Relaxed structures from a DFT study of gaseous CMe4; name: neopentane

They can include metastable forms and fragments. An ion may have rearranged or come apart. Learned potentials proposed many of the starting structures.

The neutral form of the molecule with SMILES CC(C)(C)C (5 C and 12 H atoms, singlet), relaxed in ωB97X-D3(BJ):
17
pbc="F F F"
C 1.239 0.889 -0.186
C 0 0 0
C -0.369 -0.652 -1.341
C -1.175 0.857 0.493
C 0.306 -1.094 1.034
H 1.048 1.685 -0.925
H 2.1 0.299 -0.541
H 1.527 1.371 0.763
H -1.257 -1.297 -1.237
H 0.459 -1.275 -1.72
H -0.594 0.112 -2.104
H -0.938 1.338 1.456
H -2.08 0.243 0.636
H -1.418 1.652 -0.231
H 1.147 -1.726 0.705
H 0.574 -0.653 2.009
H -0.568 -1.748 1.189

The cation of the molecule with SMILES CC(C)(C)C (5 C and 12 H atoms, charge +1, doublet), relaxed in ωB97X-D3(BJ):
17
pbc="F F F"
C 1.374 0.722 -0.188
C 0.191 -0.177 -0.004
C -0.242 -0.986 -1.187
C -1.277 1.186 0.029
C 0.001 -0.788 1.349
H 1.358 1.27 -1.14
H 2.255 0.047 -0.222
H 1.531 1.408 0.656
H -1.211 -1.482 -1.039
H 0.517 -1.789 -1.289
H -0.233 -0.417 -2.127
H -0.962 1.784 0.89
H -2.145 0.534 0.167
H -1.142 1.631 -0.962
H 0.783 -1.57 1.432
H 0.171 -0.079 2.171
H -0.968 -1.293 1.463
